Relaxed surfaces of MnCo3Al4 (R-3m)

Miller indices refer to the conventional cell with roughly a = 4.0 Å, c = 19.8 Å. A slab's termination, or an adsorbate's site, needn't be the most stable one. Unless it was free, the lattice is the bulk crystal's, which may come from another functional.

A (11-20) slab (40 Al, 30 Co and 10 Mn atoms), relaxed in r2SCAN:
80
Lattice="7.069 0 0 -2.3563 13.4093 0 0 0 22.4426" pbc="T T F"
Mn -1.171 6.692 6.916
Mn 1.185 13.397 6.916
Al 1.144 0.939 7.007
Al 1.248 5.749 6.977
Al 3.5 7.643 7.007
Al 3.605 12.453 6.977
Al 3.535 2.607 7.154
Co 1.194 3.351 7.216
Al 5.91 4.064 7.156
Co 3.586 5.079 7.243
Al -1.178 9.311 7.154
Co 3.55 10.056 7.216
Al 1.197 10.768 7.156
Co -1.126 11.783 7.243
Co 5.859 1.579 7.271
Co 1.147 8.284 7.271
Mn 7.055 0.017 9.11
Al 4.761 5.803 9.143
Mn 2.342 6.721 9.11
Al 0.048 12.508 9.143
Al 4.64 0.922 9.153
Al 0.004 2.608 9.181
Co 4.723 3.366 9.238
Al 2.363 4.11 9.184
Co 0.037 5.096 9.215
Al -0.073 7.627 9.153
Al 2.361 9.312 9.181
Co 0.011 10.07 9.238
Al 4.719 10.815 9.184
Co 2.393 11.801 9.215
Co 2.314 1.609 9.258
Co 4.67 8.313 9.258
Mn 3.505 0.024 11.221
Al 1.122 0.934 11.221
Co 5.85 1.676 11.221
Al 3.504 2.603 11.221
Co 1.166 3.378 11.221
Al 5.906 4.143 11.221
Co 3.552 5.077 11.221
Al 1.2 5.801 11.221
Mn 5.861 6.729 11.221
Al 3.478 7.639 11.221
Co 1.137 8.381 11.221
Al -1.209 9.308 11.221
Co 3.522 10.083 11.221
Al 1.193 10.848 11.221
Co -1.16 11.781 11.221
Al 3.556 12.506 11.221
Co 2.314 1.609 13.185
Co 4.723 3.366 13.205
Co 0.037 5.096 13.227
Co 4.67 8.313 13.185
Co 0.011 10.07 13.205
Co 2.393 11.801 13.227
Mn 7.055 0.017 13.333
Al 4.64 0.922 13.29
Al 0.004 2.608 13.261
Al 2.363 4.11 13.259
Al 4.761 5.803 13.299
Mn 2.342 6.721 13.333
Al -0.073 7.627 13.29
Al 2.361 9.312 13.261
Al 4.719 10.815 13.259
Al 0.048 12.508 13.299
Co 5.859 1.579 15.172
Co 1.194 3.351 15.227
Co 3.586 5.079 15.2
Co 1.147 8.284 15.172
Co 3.55 10.056 15.227
Co -1.126 11.783 15.2
Al 3.535 2.607 15.289
Al 5.91 4.064 15.286
Al -1.178 9.311 15.289
Al 1.197 10.768 15.286
Al 1.144 0.939 15.436
Al 3.5 7.643 15.436
Al 1.248 5.749 15.466
Mn -1.171 6.692 15.526
Al 3.605 12.453 15.466
Mn 1.185 13.397 15.526

A (0001) slab (16 Al, 12 Co and 4 Mn atoms, net moment 0.5 μB), relaxed in r2SCAN:
32
Lattice="4.0813 0 0 0 7.069 0 0 0 27.6893" pbc="T T F"
Mn 0 2.272 7.273
Al 0 6.878 8.042
Al 2.041 3.766 8.076
Co 2.041 1.313 8.69
Co 0 4.676 8.911
Al 2.041 5.915 9.649
Al 0 2.376 9.796
Co 2.041 3.564 10.523
Co 0 7.061 10.476
Al 2.041 1.184 11.22
Al 0 4.725 11.268
Co 0 2.349 12.216
Co 2.041 5.888 12.198
Al 0 0 12.883
Al 2.041 3.521 12.908
Mn 0 4.698 13.831
Mn 2.041 1.17 13.854
Al 0 2.347 14.821
Al 2.041 5.876 14.782
Co 2.041 3.524 15.44
Co 0 7.054 15.427
Al 0 4.684 16.414
Al 2.041 1.174 16.469
Co 2.041 5.865 17.171
Co 0 2.35 17.257
Al 0 7.042 17.872
Al 2.041 3.519 18.04
Co 0 4.777 18.78
Co 2.041 1.06 18.994
Al 2.041 5.668 19.627
Al 0 2.584 19.672
Mn 0 0.102 20.4

A (01-18) slab (40 Al, 30 Co and 10 Mn atoms), relaxed in r2SCAN:
80
Lattice="4.0813 0 0 0 23.1335 0 0 0 22.6602" pbc="T T F"
Al 2.041 4.256 6.99
Al 2.041 15.823 6.99
Al 2.041 1.392 7.145
Mn 0 5.779 7.075
Al 2.041 12.958 7.145
Mn 0 17.346 7.075
Co 0 0.009 7.296
Al 2.041 7.363 7.313
Co 0 8.684 7.3
Al 2.041 10.162 7.316
Co 0 11.575 7.296
Al 2.041 18.929 7.313
Co 0 20.25 7.3
Al 2.041 21.729 7.316
Co 0 2.957 7.41
Co 0 14.523 7.41
Al 0 1.408 9.219
Mn 2.041 2.961 9.197
Al 0 10.104 9.242
Al 0 12.975 9.219
Mn 2.041 14.528 9.197
Al 0 21.671 9.242
Al 0 4.473 9.323
Co 2.041 5.789 9.285
Al 0 7.294 9.304
Co 2.041 8.705 9.344
Al 0 16.039 9.323
Co 2.041 17.356 9.285
Al 0 18.86 9.304
Co 2.041 20.271 9.344
Co 2.041 0.059 9.407
Co 2.041 11.625 9.407
Mn 0 0.051 11.348
Co 0 2.941 11.282
Co 0 5.825 11.306
Al 2.041 7.222 11.276
Al 2.041 10.063 11.302
Mn 0 11.618 11.348
Co 0 14.508 11.282
Co 0 17.392 11.306
Al 2.041 18.789 11.276
Al 2.041 21.629 11.302
Al 2.041 1.6 11.365
Al 2.041 4.433 11.357
Co 0 8.71 11.385
Al 2.041 13.166 11.365
Al 2.041 16 11.357
Co 0 20.277 11.385
Co 2.041 0.054 13.215
Co 2.041 11.621 13.215
Co 2.041 2.995 13.308
Al 0 4.373 13.331
Al 0 7.16 13.3
Co 2.041 14.562 13.308
Al 0 15.94 13.331
Al 0 18.726 13.3
Al 0 1.573 13.421
Co 2.041 5.848 13.362
Al 0 13.139 13.421
Co 2.041 17.414 13.362
Mn 2.041 8.649 13.464
Al 0 10.241 13.452
Mn 2.041 20.216 13.464
Al 0 21.808 13.452
Co 0 8.66 15.227
Co 0 20.227 15.227
Co 0 0.112 15.348
Al 2.041 1.503 15.341
Co 0 2.994 15.342
Co 0 11.679 15.348
Al 2.041 13.069 15.341
Co 0 14.56 15.342
Al 2.041 4.3 15.379
Al 2.041 15.867 15.379
Al 2.041 10.271 15.471
Al 2.041 21.837 15.471
Mn 0 5.896 15.552
Mn 0 17.462 15.552
Al 2.041 7.41 15.699
Al 2.041 18.976 15.699

A (10-11) slab (24 Al, 18 Co and 6 Mn atoms, net moment 0.8 μB), relaxed in r2SCAN:
48
Lattice="4.0813 0 0 0 13.6148 0 0 0 24.7235" pbc="T T F"
Mn 2.041 9.111 6.858
Al 0 10.98 7.712
Al 2.041 4.303 7.784
Co 2.041 1.934 8.189
Co 0 8.665 8.237
Al 0 6.199 8.335
Al 2.041 12.917 8.359
Co 0 3.771 8.86
Co 2.041 10.56 8.902
Al 0 1.26 9.127
Al 2.041 8.02 9.227
Co 0 12.397 9.741
Co 2.041 5.601 9.814
Al 2.041 3.193 10.241
Al 0 9.973 10.253
Mn 2.041 0.634 10.5
Mn 0 7.415 10.598
Al 0 4.865 11.073
Al 2.041 11.684 11.081
Co 0 2.37 11.463
Co 2.041 9.172 11.514
Al 0 13.523 11.912
Al 2.041 6.714 11.976
Co 2.041 4.33 12.368
Co 0 11.146 12.37
Al 2.041 1.915 12.73
Al 0 8.739 12.804
Co 2.041 13.059 13.243
Co 0 6.245 13.29
Al 0 3.752 13.629
Al 2.041 10.55 13.632
Mn 0 1.211 14.13
Mn 2.041 7.998 14.215
Al 2.041 5.433 14.49
Al 0 12.272 14.481
Co 2.041 3.015 14.904
Co 0 9.843 14.988
Al 2.041 0.613 15.518
Al 0 7.37 15.613
Co 0 4.839 15.839
Co 2.041 11.673 15.804
Al 0 2.417 16.391
Al 2.041 9.3 16.356
Co 2.041 6.687 16.54
Co 0 13.568 16.505
Al 2.041 4.323 16.924
Al 0 11.251 17.005
Mn 2.041 13.111 17.873
